Relaxed structures: P63/mmc YCuO2(10-10) on I-42d AgAlS2(103)

3 cells of YCuO2(10-10) on 2 of AgAlS2(103), with [1-210] along [3-1-1]; the film is strained by −0.8% and −4.1% in the plane and +2.2% along its normal. The learned potential PET-MAD placed the film on the substrate, for up to three pairs of terminations. DFT then relaxed up to 6 Å on each side of the interface, with the rest of the substrate held and the rest of the film rigid, and the same atoms of each slab alone.

The interface (28 Ag, 28 Al, 36 Cu, 72 O, 56 S and 36 Y atoms), relaxed in r2SCAN+rVV10:
256
Lattice="2.8537 9.9851 0 -11.415 0 0 0 0 51.84" pbc="T T F"
S -6.613 2.628 6.669
S -0.905 2.628 6.669
S -4.291 8.482 7.099
S 1.417 8.482 7.099
Ag -8.413 3.987 7.334
Ag -2.705 3.987 7.334
Ag -8.025 0.79 7.643
Ag -2.318 0.79 7.643
Al -5.241 7.095 8.387
Al 0.466 7.095 8.387
S -4.559 4.982 8.455
S 1.149 4.982 8.455
Al -5.757 3.003 8.645
Al -0.05 3.003 8.645
S -10.015 1.317 9.198
S -4.308 1.317 9.198
Ag -3.094 9.203 9.199
Ag 2.613 9.203 9.199
S -6.902 7.44 9.831
S -1.195 7.44 9.831
Ag -8.46 5.45 10.249
Ag -2.752 5.45 10.249
S -7.102 3.328 10.466
S -1.394 3.328 10.466
Al -8.594 1.688 10.911
Al -2.887 1.688 10.911
S -4.497 9.811 11.293
S 1.21 9.811 11.293
Al -5.707 7.956 11.685
Al 0 7.956 11.685
S -4.281 6.265 12.166
S 1.427 6.265 12.166
Ag -5.707 4.165 12.403
Ag 0 4.165 12.403
S -9.736 2.28 12.771
S -4.029 2.28 12.771
Ag -5.707 0.396 13.138
Ag 0 0.396 13.138
S -7.134 8.281 13.376
S -1.427 8.281 13.376
Al -8.561 6.612 13.872
Al -2.854 6.612 13.872
S -7.386 4.727 14.239
S -1.679 4.727 14.239
Al -8.561 2.843 14.607
Al -2.854 2.843 14.607
S -7.134 1.174 15.103
S -1.427 1.174 15.103
Ag -5.707 9.059 15.341
Ag 0 9.059 15.341
S -4.029 7.174 15.708
S 1.678 7.174 15.708
Ag -5.708 5.289 16.075
Ag 0 5.289 16.075
S -9.988 3.189 16.313
S -4.281 3.189 16.313
Al -5.707 1.52 16.809
Al 0 1.52 16.809
S -7.386 9.621 17.177
S -1.679 9.621 17.177
Al -8.561 7.736 17.544
Al -2.854 7.736 17.544
S -7.134 6.067 18.041
S -1.427 6.067 18.041
Ag -8.561 3.967 18.278
Ag -2.854 3.967 18.278
S -6.883 2.083 18.645
S -1.175 2.083 18.645
Ag -8.561 0.198 19.012
Ag -2.854 0.198 19.012
S -4.281 8.083 19.25
S 1.427 8.083 19.25
Al -5.708 6.414 19.747
Al 0 6.414 19.747
S -4.532 4.529 20.114
S 1.175 4.529 20.114
Al -5.707 2.645 20.481
Al 0 2.645 20.481
S -9.988 0.976 20.978
S -4.281 0.976 20.978
Ag -8.582 8.847 21.25
Ag -2.76 8.785 21.163
S -6.86 6.99 21.611
S -1.078 6.981 21.692
Ag -2.755 5.075 21.83
S -7.2 3.117 22.082
Ag -8.749 5.248 22.078
S -1.393 2.985 22.212
Al -2.789 1.268 22.618
Al -8.546 1.406 22.655
S -4.418 9.544 22.964
S 1.22 9.401 23.144
Al -5.575 7.659 23.336
Ag -5.368 3.729 23.717
Al -0.076 7.61 23.666
S -4.168 5.945 23.782
Ag -0.094 3.997 24.214
S 1.478 6.068 24.178
S -4.085 1.69 24.36
S -9.79 2.099 24.39
Ag -0.015 0.266 25.016
Ag -3.107 9.787 25.15
S -6.783 8.243 25.165
S -7.175 4.694 25.496
S -1.508 7.788 25.481
Al -2.964 6.018 25.671
Al -8.287 6.641 25.655
Al -8.586 3.022 26.06
Al -2.871 2.24 26.151
S -1.71 4.199 26.193
Cu -5.788 3.297 26.381
Cu -5.289 7.473 26.602
S -7.149 1.468 26.687
S -1.516 0.714 26.99
O -4.245 2.511 27.218
O -3.921 6.176 27.165
O -8.755 6.992 27.273
O -9.563 3.58 27.371
O -9.906 0.227 27.992
O -3.605 9.094 27.988
Cu -5.359 9.591 27.997
Y -5.159 0.792 28.59
Y -10.705 2.1 28.605
Y -4.04 4.168 28.64
Y -9.465 5.413 28.647
Y -8.556 8.837 28.599
Y -2.735 7.39 28.724
O -3.718 2.224 29.732
O -1.57 8.993 29.747
O 0.572 4.097 29.758
O -2.681 5.398 29.758
O 1.537 7.332 29.761
O -0.511 0.67 29.904
Cu -2.119 1.446 29.91
Cu -1.055 4.732 29.867
Cu 0.002 8.195 29.875
Cu -5.707 8.145 30.49
O -6.048 1.012 30.631
Cu -7.785 1.418 30.589
O -9.486 1.947 30.562
O -5.046 4.35 30.608
Cu -6.752 4.779 30.638
O -8.456 5.217 30.599
O -3.979 7.609 30.582
O -7.466 8.522 30.601
Y -10.732 0.494 31.725
Y -4.605 2.368 31.736
Y -9.852 3.838 31.749
Y -8.858 7.188 31.739
Y -2.711 9.056 31.737
Y -3.656 5.708 31.769
Cu -1.511 3.092 32.74
Cu 0.404 9.769 32.738
O -4.123 0.424 32.779
O 0.16 2.459 32.8
O -3.176 3.748 32.779
O 1.12 5.806 32.789
Cu -0.545 6.452 32.752
O -2.215 7.09 32.779
O 2.072 9.122 32.791
O -9.841 0.356 33.809
O -5.523 2.535 33.807
Cu -7.205 3.112 33.812
O -8.89 3.685 33.809
O -4.572 5.864 33.807
Cu -6.254 6.44 33.812
O -7.938 7.013 33.809
O -3.621 9.192 33.807
Cu -5.303 9.768 33.812
Y -5.065 0.614 34.863
Y -10.296 2.277 34.865
Y -4.114 3.942 34.863
Y -9.345 5.606 34.865
Y -3.163 7.271 34.863
Y -8.394 8.934 34.865
O -0.292 0.871 35.922
Cu -1.974 1.448 35.915
O -3.658 2.023 35.919
O 0.659 4.199 35.922
Cu -1.023 4.777 35.915
O -2.706 5.351 35.919
O 1.61 7.528 35.922
Cu -0.072 8.105 35.915
O -1.755 8.68 35.919
O -5.999 0.871 36.923
Cu -7.681 1.448 36.928
O -9.365 2.021 36.925
O -5.048 4.199 36.923
Cu -6.73 4.776 36.928
O -8.414 5.349 36.925
O -4.096 7.528 36.923
Cu -5.779 8.104 36.928
O -7.463 8.677 36.925
Y -10.772 0.613 37.98
Y -4.589 2.278 37.979
Y -9.821 3.941 37.98
Y -3.638 5.607 37.979
Y -8.87 7.27 37.98
Y -2.687 8.935 37.979
O -4.133 0.359 39.035
O 0.183 2.535 39.037
Cu -1.499 3.112 39.03
O -3.182 3.687 39.035
O 1.135 5.864 39.037
Cu -0.547 6.441 39.03
O -2.231 7.015 39.035
O 2.086 9.192 39.037
Cu 0.404 9.769 39.03
O -9.841 0.356 40.041
O -5.523 2.535 40.039
Cu -7.205 3.112 40.043
O -8.89 3.685 40.041
O -4.572 5.864 40.039
Cu -6.254 6.44 40.043
O -7.938 7.013 40.041
O -3.621 9.192 40.039
Cu -5.303 9.768 40.043
Y -5.104 0.617 41.099
Y -10.256 2.274 41.102
Y -4.153 3.946 41.099
Y -9.305 5.602 41.102
Y -3.202 7.274 41.099
Y -8.354 8.931 41.102
O -0.291 0.887 42.125
Cu -1.975 1.449 42.108
O -3.66 2.005 42.123
O 0.66 4.216 42.125
Cu -1.024 4.777 42.108
O -2.709 5.333 42.123
O 1.611 7.544 42.125
Cu -0.072 8.105 42.108
O -1.758 8.662 42.123
Cu -7.682 1.45 43.092
Cu -6.731 4.779 43.092
Cu -5.78 8.107 43.092
O -6.003 0.865 43.174
O -9.364 2.027 43.179
O -5.052 4.193 43.174
O -8.413 5.355 43.179
O -4.1 7.521 43.174
O -7.462 8.684 43.179
Y -10.941 0.68 44.187
Y -4.424 2.212 44.185
Y -9.99 4.008 44.187
Y -3.473 5.54 44.185
Y -9.039 7.336 44.187
Y -2.521 8.869 44.185
O -4.159 0.336 45.218
O 0.21 2.555 45.223
Cu -1.497 3.115 45.207
O -3.208 3.664 45.218
O 1.161 5.884 45.223
Cu -0.546 6.444 45.207
O -2.257 6.993 45.218
O 2.112 9.212 45.223
Cu 0.405 9.772 45.207

The strained slab of P63/mmc YCuO2(10-10) alone (36 Cu, 72 O and 36 Y atoms), relaxed in r2SCAN+rVV10:
144
Lattice="2.8537 9.9851 0 -11.415 0 0 0 0 30.72" pbc="T T F"
O -9.813 0.374 6.575
O -5.453 2.592 6.57
Cu -7.158 3.146 6.589
O -8.862 3.702 6.575
O -4.501 5.92 6.57
Cu -6.206 6.475 6.588
O -7.91 7.03 6.574
O -3.549 9.248 6.57
Cu -5.254 9.804 6.589
Y -5.196 0.719 7.604
Y -10.073 2.248 7.606
Y -4.247 4.047 7.605
Y -9.119 5.576 7.607
Y -3.293 7.375 7.604
Y -8.167 8.904 7.607
O -0.25 0.901 8.608
O -3.604 2.064 8.606
O 0.702 4.231 8.608
O -2.653 5.391 8.606
O 1.653 7.559 8.607
O -1.701 8.72 8.607
Cu -1.927 1.483 8.672
Cu -0.976 4.811 8.672
Cu -0.024 8.14 8.673
O -5.952 0.922 9.666
Cu -7.635 1.484 9.69
O -9.318 2.044 9.668
O -5.001 4.25 9.668
Cu -6.683 4.812 9.692
O -8.366 5.373 9.67
O -4.049 7.578 9.666
Cu -5.732 8.139 9.692
O -7.415 8.7 9.67
Y -10.774 0.659 10.688
Y -4.494 2.306 10.686
Y -9.823 3.988 10.688
Y -3.543 5.635 10.686
Y -8.873 7.316 10.688
Y -2.593 8.963 10.686
Cu -1.451 3.147 11.747
Cu -0.5 6.476 11.747
Cu 0.451 9.805 11.747
O -4.078 0.389 11.753
O 0.223 2.577 11.755
O -3.126 3.717 11.754
O 1.174 5.905 11.756
O -2.175 7.046 11.753
O 2.126 9.234 11.756
O -9.794 0.393 12.745
O -5.476 2.572 12.743
Cu -7.159 3.148 12.748
O -8.843 3.721 12.745
O -4.525 5.9 12.743
Cu -6.207 6.477 12.748
O -7.892 7.05 12.745
O -3.574 9.229 12.743
Cu -5.256 9.805 12.748
Y -5.018 0.651 13.799
Y -10.25 2.314 13.8
Y -4.067 3.979 13.799
Y -9.298 5.642 13.8
Y -3.116 7.308 13.799
Y -8.347 8.971 13.8
O -0.245 0.908 14.857
Cu -1.927 1.485 14.85
O -3.611 2.06 14.854
O 0.706 4.236 14.857
Cu -0.976 4.813 14.85
O -2.659 5.388 14.854
O 1.657 7.565 14.857
Cu -0.025 8.142 14.85
O -1.708 8.716 14.854
O -5.952 0.908 15.859
Cu -7.634 1.484 15.863
O -9.318 2.057 15.861
O -5.001 4.236 15.859
Cu -6.683 4.813 15.863
O -8.367 5.386 15.861
O -4.049 7.564 15.859
Cu -5.732 8.141 15.863
O -7.416 8.714 15.861
Y -10.725 0.65 16.916
Y -4.543 2.315 16.915
Y -9.774 3.978 16.916
Y -3.591 5.643 16.915
Y -8.823 7.306 16.916
Y -2.64 8.972 16.915
O -4.086 0.395 17.97
O 0.23 2.572 17.973
Cu -1.452 3.149 17.966
O -3.135 3.724 17.97
O 1.181 5.9 17.973
Cu -0.501 6.478 17.966
O -2.184 7.052 17.97
O 2.133 9.229 17.973
Cu 0.451 9.806 17.966
O -9.794 0.393 18.976
O -5.476 2.572 18.974
Cu -7.159 3.148 18.979
O -8.843 3.721 18.976
O -4.525 5.9 18.974
Cu -6.207 6.477 18.979
O -7.892 7.05 18.976
O -3.574 9.229 18.974
Cu -5.256 9.805 18.979
Y -5.057 0.654 20.034
Y -10.209 2.311 20.037
Y -4.106 3.982 20.034
Y -9.258 5.639 20.037
Y -3.155 7.311 20.034
Y -8.307 8.967 20.037
Cu -1.928 1.485 21.043
Cu -0.977 4.814 21.043
Cu -0.025 8.142 21.043
O -0.244 0.924 21.06
O -3.613 2.042 21.059
O 0.707 4.253 21.06
O -2.662 5.37 21.059
O 1.658 7.581 21.06
O -1.711 8.698 21.059
Cu -7.635 1.487 22.028
Cu -6.684 4.815 22.028
Cu -5.733 8.144 22.028
O -5.956 0.901 22.109
O -9.317 2.063 22.115
O -5.005 4.23 22.109
O -8.366 5.392 22.115
O -4.054 7.558 22.109
O -7.415 8.72 22.115
Y -10.894 0.716 23.123
Y -4.377 2.249 23.121
Y -9.943 4.045 23.123
Y -3.426 5.577 23.121
Y -8.992 7.373 23.123
Y -2.474 8.905 23.121
Cu -1.45 3.152 24.143
Cu -0.499 6.48 24.143
Cu 0.452 9.809 24.143
O -4.112 0.373 24.153
O 0.256 2.592 24.159
O -3.161 3.701 24.153
O 1.208 5.92 24.159
O -2.21 7.029 24.153
O 2.159 9.249 24.159

The interface (28 Ag, 28 Al, 36 Cu, 72 O, 56 S and 36 Y atoms), relaxed in r2SCAN+rVV10:
256
Lattice="2.8537 9.9851 0 -11.415 0 0 0 0 53.76" pbc="T T F"
S -9.988 3.585 7.214
S -4.28 3.585 7.214
S -10.266 0.005 8.219
S -4.559 0.005 8.219
Al -5.205 2.16 8.427
Al 0.502 2.16 8.427
Ag -8.879 4.278 9.263
Ag -3.171 4.278 9.263
S -7.215 6.455 9.354
S -1.508 6.455 9.354
Al -8.249 8.375 9.446
Al -2.542 8.375 9.446
S -6.874 2.518 9.901
S -1.166 2.518 9.901
Ag -8.707 0.746 10.108
Ag -2.999 0.746 10.108
S -4.445 8.58 10.54
S 1.262 8.58 10.54
Al -5.741 6.737 11.002
Al -0.033 6.737 11.002
S -4.491 4.922 11.402
S 1.216 4.922 11.402
Al -5.73 3.061 11.746
Al -0.022 3.061 11.746
S -9.996 1.375 12.238
S -4.289 1.375 12.238
Ag -8.563 9.237 12.429
Ag -2.856 9.237 12.429
S -6.89 7.368 12.864
S -1.183 7.368 12.864
Ag -8.561 5.487 13.229
Ag -2.854 5.487 13.229
S -7.134 3.387 13.467
S -1.427 3.387 13.467
Al -8.561 1.718 13.963
Al -2.854 1.718 13.963
S -4.532 9.819 14.33
S 1.175 9.819 14.33
Al -5.707 7.934 14.698
Al 0 7.934 14.698
S -4.281 6.265 15.194
S 1.427 6.265 15.194
Ag -5.707 4.165 15.432
Ag 0 4.165 15.432
S -9.736 2.28 15.799
S -4.029 2.28 15.799
Ag -5.707 0.396 16.166
Ag 0 0.396 16.166
S -7.134 8.281 16.404
S -1.427 8.281 16.404
Al -8.561 6.612 16.901
Al -2.854 6.612 16.901
S -7.386 4.727 17.268
S -1.679 4.727 17.268
Al -8.561 2.843 17.635
Al -2.854 2.843 17.635
S -7.134 1.174 18.132
S -1.427 1.174 18.132
Ag -5.707 9.059 18.369
Ag 0 9.059 18.369
S -4.029 7.174 18.737
S 1.678 7.174 18.737
Ag -5.708 5.289 19.104
Ag 0 5.289 19.104
S -9.988 3.189 19.341
S -4.281 3.189 19.341
Al -5.707 1.52 19.838
Al 0 1.52 19.838
S -7.386 9.621 20.205
S -1.679 9.621 20.205
Al -8.561 7.736 20.573
Al -2.854 7.736 20.573
S -7.134 6.067 21.069
S -1.427 6.067 21.069
Ag -8.561 3.967 21.307
Ag -2.854 3.967 21.307
S -6.883 2.083 21.674
S -1.175 2.083 21.674
Ag -8.561 0.198 22.041
Ag -2.854 0.198 22.041
S -4.281 8.083 22.279
S 1.427 8.083 22.279
Al -5.715 6.404 22.748
Al -0.046 6.442 22.871
S 1.212 4.59 23.106
S -4.498 4.563 23.229
Al -5.718 2.669 23.503
Al 0.045 2.699 23.458
S -4.263 1.002 23.921
S -9.986 1.006 23.985
Ag -2.531 8.705 24.101
Ag -8.699 9.023 24.263
S -7.012 7.061 24.488
S -1.072 6.837 24.912
S -7.314 3.104 25.059
S -1.29 3.025 25.198
Ag -8.885 5.155 25.199
Ag -2.987 5.057 25.378
Al -2.86 1.437 25.645
Al -8.628 1.408 25.749
S -4.406 9.603 25.76
Al -5.419 7.672 25.859
S 1.029 9.395 26.108
Ag -5.65 4.248 26.424
Al 0.206 7.341 26.828
Ag 0.483 3.705 26.898
S -3.988 2.504 27.145
Ag 0.052 0.416 27.189
S -4.556 6.266 27.192
Ag -5.476 0.436 27.253
S -9.626 5.892 27.422
S -9.434 1.649 27.849
O -0.454 7.539 28.465
O -1.014 3.939 28.726
Cu -2.129 8.186 28.788
O -2.2 0.815 29.046
Cu -2.734 4.387 29.094
O -3.783 8.667 29.199
Cu -3.958 1.261 29.288
O -5.748 1.67 29.408
O -4.293 4.94 29.769
Y -0.033 5.513 29.87
Y -7.438 0.518 30.043
Y -0.8 2.133 29.989
Y -4.933 6.99 30.043
Y 0.725 8.93 30.034
Y -5.994 3.705 30.115
O -6.673 5.744 30.916
O 1.359 6.966 30.94
Cu -8.354 6.371 30.98
O -5.817 8.87 31.027
O -0.556 0.13 31.096
O -7.678 2.529 31.097
O 0.433 3.714 31.075
Cu -7.498 9.404 31.125
Cu -9.304 3.187 31.189
O -1.893 2.432 31.902
O -0.968 5.829 31.894
O -6.414 0.234 32.039
Cu -3.603 2.939 32.028
O -0.151 9.112 32.025
Cu -1.841 9.713 31.968
Cu -2.646 6.343 32.125
O -5.293 3.513 32.197
O -4.34 6.86 32.194
Y -1.562 0.539 33.088
Y -6.802 2.152 33.126
Y -0.629 3.892 33.062
Y -5.876 5.499 33.088
Y 0.413 7.172 33.055
Y -4.912 8.813 33.111
Cu -9.894 1.364 34.142
O -0.156 1.952 34.112
Cu -8.943 4.659 34.114
O 0.798 5.253 34.122
Cu -7.981 8.009 34.121
O 1.761 8.596 34.123
O -8.225 0.762 34.183
O -7.261 4.101 34.168
O -6.315 7.41 34.171
O -2.473 0.768 35.146
O -5.839 1.917 35.148
O -1.522 4.096 35.146
O -4.888 5.246 35.148
O -0.57 7.425 35.146
O -3.937 8.574 35.148
Cu -4.155 1.344 35.15
Cu -3.204 4.673 35.15
Cu -2.253 8.001 35.15
Y -7.246 0.51 36.203
Y -1.063 2.175 36.202
Y -6.295 3.838 36.203
Y -0.112 5.503 36.202
Y -5.344 7.167 36.203
Y 0.839 8.832 36.202
O -0.607 0.256 37.257
O -7.706 2.432 37.26
Cu -9.388 3.009 37.253
O 0.344 3.584 37.257
O -6.754 5.761 37.26
Cu -8.437 6.338 37.253
O 1.295 6.912 37.257
O -5.803 9.089 37.26
Cu -7.485 9.666 37.253
O -6.315 0.253 38.263
O -1.997 2.432 38.261
Cu -3.679 3.009 38.266
O -5.364 3.582 38.263
O -1.046 5.76 38.261
Cu -2.728 6.337 38.266
O -4.412 6.91 38.263
O -0.095 9.089 38.261
Cu -1.777 9.665 38.266
Y -1.539 0.511 39.317
Y -6.77 2.174 39.319
Y -0.588 3.839 39.317
Y -5.819 5.502 39.319
Y 0.363 7.168 39.317
Y -4.868 8.831 39.319
O -8.181 0.768 40.375
Cu -9.863 1.345 40.369
O -0.132 1.92 40.373
O -7.23 4.096 40.375
Cu -8.912 4.673 40.369
O 0.819 5.248 40.373
O -6.279 7.425 40.375
Cu -7.961 8.002 40.369
O 1.771 8.576 40.373
O -2.473 0.768 41.377
Cu -4.155 1.344 41.382
O -5.839 1.917 41.379
O -1.522 4.096 41.377
Cu -3.204 4.673 41.382
O -4.888 5.246 41.379
O -0.57 7.425 41.377
Cu -2.253 8.001 41.382
O -3.937 8.574 41.379
Y -7.206 0.506 42.44
Y -1.103 2.178 42.437
Y -6.255 3.835 42.44
Y -0.151 5.506 42.437
Y -5.303 7.163 42.44
Y 0.8 8.835 42.437
Cu -9.388 3.01 43.446
Cu -8.437 6.338 43.446
Cu -7.486 9.666 43.446
O -0.61 0.238 43.461
O -7.705 2.448 43.463
O 0.341 3.566 43.461
O -6.753 5.777 43.463
O 1.292 6.894 43.461
O -5.802 9.105 43.463
Cu -3.68 3.011 44.431
Cu -2.729 6.34 44.431
Cu -1.778 9.668 44.431
O -6.314 0.259 44.517
O -2.001 2.425 44.512
O -5.363 3.588 44.517
O -1.05 5.754 44.512
O -4.411 6.916 44.517
O -0.099 9.082 44.512
Y -1.373 0.445 45.523
Y -6.939 2.241 45.525
Y -0.422 3.773 45.523
Y -5.988 5.569 45.525
Y 0.529 7.101 45.523
Y -5.037 8.897 45.525
Cu -9.862 1.348 46.546
Cu -8.911 4.676 46.546
Cu -7.959 8.005 46.546
O -8.155 0.788 46.562
O -0.158 1.897 46.556
O -7.204 4.116 46.562
O 0.793 5.225 46.556
O -6.252 7.445 46.562
O 1.745 8.554 46.556
